Relaxed surfaces of RuIr2PdTe8 (P-1)

Miller indices refer to the conventional cell with roughly a = 6.5 Å, b = 6.5 Å, c = 6.5 Å, alpha = 90.1°, beta = 89.8°, gamma = 89.9°. A slab's termination, or an adsorbate's site, needn't be the most stable one. Unless it was free, the lattice is the bulk crystal's, which may come from another functional.

A (001) slab (4 Ir, 2 Pd, 2 Ru and 16 Te atoms), relaxed in r2SCAN+rVV10 with the first 12 atoms held:
24
Lattice="6.4983 0 0 0.0205 6.5009 0 0 0 25.9272" pbc="T T F"
Te 0.887 5.617 10.447
Te 2.418 2.345 10.523
Ir 0.034 3.21 11.325
Ir 3.294 6.46 11.325
Te 4.149 4.074 12.126
Te 5.68 0.802 12.202
Te 2.407 0.739 13.735
Te 0.824 4.07 13.725
Pd 3.291 3.196 14.582
Ru 0.052 6.447 14.582
Te 5.759 2.322 15.439
Te 4.176 5.653 15.43
Te 2.382 0.992 7.152
Te 0.943 4.279 7.174
Ru 0.159 0.039 8.237
Pd 3.278 3.359 8.157
Te 5.802 2.489 8.763
Te 4.181 5.815 8.77
Te 0.884 5.698 17.102
Te 2.453 2.445 17.31
Ir 3.347 0.027 17.705
Ir 6.48 3.251 17.718
Te 5.62 0.953 18.71
Te 4.252 4.238 18.732

A (010) slab (4 Ir, 2 Pd, 2 Ru and 16 Te atoms), relaxed in r2SCAN+rVV10 with the first 12 atoms held:
24
Lattice="6.4983 0 0 -0.0159 6.5151 0 0 0 25.8882" pbc="T T F"
Te 0.855 4.159 10.484
Te 4.128 5.691 10.541
Ru 0.021 0.027 11.331
Ir 3.262 3.285 11.331
Te 2.395 0.878 12.121
Te 5.668 2.411 12.177
Te 2.407 4.096 13.714
Te 5.731 5.695 13.711
Pd 3.28 0.041 14.581
Ir 0.023 3.298 14.581
Te 4.137 2.5 15.449
Te 0.813 0.901 15.452
Te 2.145 4.186 7.146
Te 5.457 5.582 7.109
Ir 6.388 3.403 8.243
Pd 3.094 6.498 8.161
Te 0.633 0.889 8.779
Te 3.953 2.542 8.771
Te 0.781 4.171 17.108
Te 4.039 5.743 17.277
Ru 6.472 0.133 17.69
Ir 3.215 3.272 17.697
Te 2.261 1.005 18.67
Te 5.536 2.423 18.655

A (100) slab (4 Ir, 2 Pd, 2 Ru and 16 Te atoms), relaxed in r2SCAN+rVV10 with the first 12 atoms held:
24
Lattice="6.5009 0 0 -0.0271 6.5151 0 0 0 25.8896" pbc="T T F"
Te 0.847 4.149 10.487
Te 2.394 0.871 10.553
Ru 0.021 0.016 11.334
Ir 3.257 3.274 11.334
Te 4.12 5.676 12.115
Te 5.668 2.398 12.181
Te 2.401 2.478 13.723
Te 0.794 5.689 13.708
Pd 3.281 0.024 14.583
Ir 0.017 3.282 14.583
Te 4.135 4.085 15.444
Te 5.741 0.874 15.458
Te 2.288 2.222 7.119
Te 0.884 5.424 7.144
Ir 0.117 3.159 8.249
Pd 3.193 6.376 8.164
Te 5.771 0.708 8.789
Te 4.11 3.9 8.76
Te 0.835 4.062 17.12
Te 2.408 0.797 17.273
Ru 6.452 0.002 17.702
Ir 3.309 3.208 17.691
Te 5.592 2.29 18.656
Te 4.153 5.53 18.676

A (01-1) slab (6 Ir, 3 Pd, 3 Ru and 24 Te atoms), relaxed in r2SCAN+rVV10 with the first 14 atoms held:
36
Lattice="6.4983 0 0 -0.0365 9.1845 0 0 0 28.1756" pbc="T T F"
Te 4.108 4.56 11.743
Te 0.756 6.885 11.821
Ir 0.002 0.01 12.903
Te 2.386 1.188 12.855
Ru -0.016 4.602 12.903
Te 4.08 8.017 12.951
Te 5.711 2.319 13.984
Te 2.359 4.645 14.063
Pd 3.244 2.311 15.209
Te 5.632 5.687 15.188
Ir 3.225 6.904 15.209
Te 0.819 8.12 15.229
Te 0.776 2.303 16.433
Te 4.092 9.163 16.354
Te 0.281 2.276 7.234
Te 3.995 3.457 8.306
Te 2.222 5.72 8.261
Ru 0.095 0.12 8.578
Ir 6.418 4.555 8.591
Te 2.516 0.047 9.236
Te 5.585 6.954 9.197
Te 5.689 1.12 10.645
Ir 3.268 2.271 10.634
Pd 3.19 6.909 10.605
Te 0.848 3.467 10.684
Ru 6.495 0.026 17.45
Te 2.364 5.8 17.423
Te 4.106 3.506 17.502
Ir -0.004 4.615 17.458
Te 2.347 0.03 18.782
Te 5.951 6.918 18.85
Ir 3.183 2.393 19.531
Pd 3.38 6.861 19.547
Te 5.548 1.187 19.732
Te 0.774 3.509 19.826
Te 3.613 4.627 20.885
